Relaxed structures: Im-3m Na(110) on P63/mmc Pr(0001)

13 cells of Na(110) on 13 of Pr(0001), with [1-12] along [5-4-10]; the film is strained by +1.1% and −3.9% in the plane and +1.6% along its normal. The learned potential PET-MAD placed the film on the substrate, for up to three pairs of terminations. DFT then relaxed up to 6 Å on each side of the interface, with the rest of the substrate held and the rest of the film rigid, and the same atoms of each slab alone.

The interface (Na52Pr52), relaxed in r2SCAN+rVV10:
104
Lattice="-1.8636 9.6834 0 -14.9086 -6.4556 0 0 0 34.56" pbc="T T F"
Pr -14.904 -4.31 6.932
Pr -11.176 -4.309 6.932
Pr -13.04 -1.082 6.932
Pr -9.313 -1.082 6.932
Pr -5.586 -1.082 6.932
Pr -14.904 2.146 6.932
Pr -11.176 2.146 6.932
Pr -7.449 2.146 6.932
Pr -3.722 2.146 6.932
Pr -9.313 5.374 6.932
Pr -5.586 5.374 6.932
Pr -1.859 5.374 6.932
Pr -3.722 8.602 6.932
Pr -13.036 -3.237 9.718
Pr -9.308 -3.237 9.718
Pr -14.899 -0.009 9.718
Pr -11.172 -0.009 9.718
Pr -7.445 -0.009 9.718
Pr -3.718 -0.009 9.718
Pr -16.763 3.219 9.718
Pr -13.036 3.219 9.718
Pr -9.308 3.219 9.718
Pr -5.581 3.219 9.718
Pr -1.854 3.219 9.718
Pr -7.445 6.447 9.718
Pr -3.718 6.447 9.718
Pr -13.029 -5.434 12.748
Pr -7.414 -2.24 12.743
Pr -13.043 1.018 12.739
Pr -1.852 0.99 12.745
Pr -5.568 7.436 12.745
Pr -1.852 7.453 12.738
Pr -14.883 -2.216 12.762
Pr -11.148 -2.184 12.757
Pr -9.317 1.014 12.777
Pr -5.583 0.985 12.75
Pr -7.403 4.212 12.763
Pr -3.698 4.202 12.765
Pr -11.15 4.252 12.755
Pr -12.954 -3.252 15.641
Pr -9.295 -3.223 15.624
Pr -7.469 -0.093 15.631
Pr -3.689 -0.112 15.614
Pr -14.912 -0.013 15.646
Pr -16.71 3.173 15.607
Pr -12.968 3.225 15.61
Pr -9.23 3.234 15.645
Pr -7.402 6.355 15.632
Pr -3.683 6.358 15.622
Pr -11.232 0.037 15.681
Pr -5.468 3.077 15.67
Pr -1.729 3.122 15.653
Na -14.491 -4.824 18.909
Na -10.978 -4.343 18.898
Na -13.886 -1.491 18.92
Na -3.053 1.143 18.928
Na -13.653 1.881 18.905
Na -2.803 4.538 18.915
Na -9.275 6.256 18.928
Na -5.69 7.278 18.893
Na -2.203 7.886 18.891
Na -10.112 -0.944 18.96
Na -6.518 0.258 19
Na -10.165 2.569 18.992
Na -6.59 3.815 18.982
Na -12.438 -2.785 22.015
Na -1.745 -0.467 22.017
Na -15.545 -0.01 21.977
Na -11.936 0.685 21.972
Na -8.34 1.476 22.011
Na -4.756 2.275 21.989
Na -1.147 3.001 21.987
Na -14.933 3.446 22.015
Na -4.239 5.752 22.029
Na -8.855 -2.018 22.109
Na -5.302 -1.241 22.072
Na -11.363 4.196 22.055
Na -7.813 4.978 22.121
Na -14.576 -4.848 25.061
Na -10.992 -4.103 25.061
Na -14.003 -1.372 25.061
Na -10.419 -0.627 25.061
Na -6.835 0.118 25.061
Na -3.251 0.863 25.061
Na -13.429 2.104 25.061
Na -9.846 2.849 25.061
Na -6.262 3.594 25.061
Na -2.678 4.339 25.061
Na -9.272 6.325 25.061
Na -5.688 7.07 25.061
Na -2.104 7.815 25.061
Na -12.497 -2.733 28.064
Na -8.914 -1.988 28.064
Na -5.33 -1.244 28.064
Na -1.746 -0.499 28.064
Na -15.508 -0.002 28.064
Na -11.924 0.743 28.064
Na -8.34 1.488 28.064
Na -4.756 2.232 28.064
Na -1.173 2.977 28.064
Na -14.934 3.474 28.064
Na -11.351 4.219 28.064
Na -7.767 4.964 28.064
Na -4.183 5.709 28.064

The strained slab of Im-3m Na(110) alone (Na52), relaxed in r2SCAN+rVV10:
52
Lattice="-1.8636 9.6834 0 -14.9086 -6.4556 0 0 0 22.4" pbc="T T F"
Na -14.019 -1.379 6.742
Na -2.693 4.323 6.748
Na -5.706 7.063 6.738
Na -2.122 7.8 6.742
Na -14.595 -4.867 6.764
Na -11.01 -4.11 6.756
Na -10.436 -0.631 6.757
Na -6.849 0.113 6.76
Na -3.266 0.849 6.756
Na -13.449 2.094 6.755
Na -9.86 2.842 6.753
Na -6.279 3.592 6.755
Na -9.294 6.321 6.751
Na -12.51 -2.731 9.695
Na -8.922 -1.991 9.696
Na -5.323 -1.256 9.691
Na -1.737 -0.493 9.696
Na -15.521 -0.002 9.688
Na -11.946 0.737 9.695
Na -8.36 1.48 9.699
Na -4.779 2.22 9.697
Na -1.195 2.986 9.696
Na -14.94 3.476 9.701
Na -11.358 4.212 9.694
Na -7.78 4.964 9.696
Na -4.199 5.708 9.688
Na -14.589 -4.853 12.659
Na -11.006 -4.108 12.659
Na -14.016 -1.376 12.659
Na -10.432 -0.632 12.659
Na -6.848 0.113 12.659
Na -3.265 0.858 12.659
Na -13.443 2.1 12.659
Na -9.859 2.845 12.659
Na -6.275 3.589 12.659
Na -2.691 4.334 12.659
Na -9.285 6.321 12.659
Na -5.702 7.066 12.659
Na -2.118 7.81 12.659
Na -12.511 -2.738 15.662
Na -8.927 -1.993 15.662
Na -5.343 -1.248 15.662
Na -1.759 -0.503 15.662
Na -15.521 -0.007 15.662
Na -11.937 0.738 15.662
Na -8.353 1.483 15.662
Na -4.77 2.228 15.662
Na -1.186 2.973 15.662
Na -14.948 3.469 15.662
Na -11.364 4.214 15.662
Na -7.78 4.959 15.662
Na -4.196 5.704 15.662
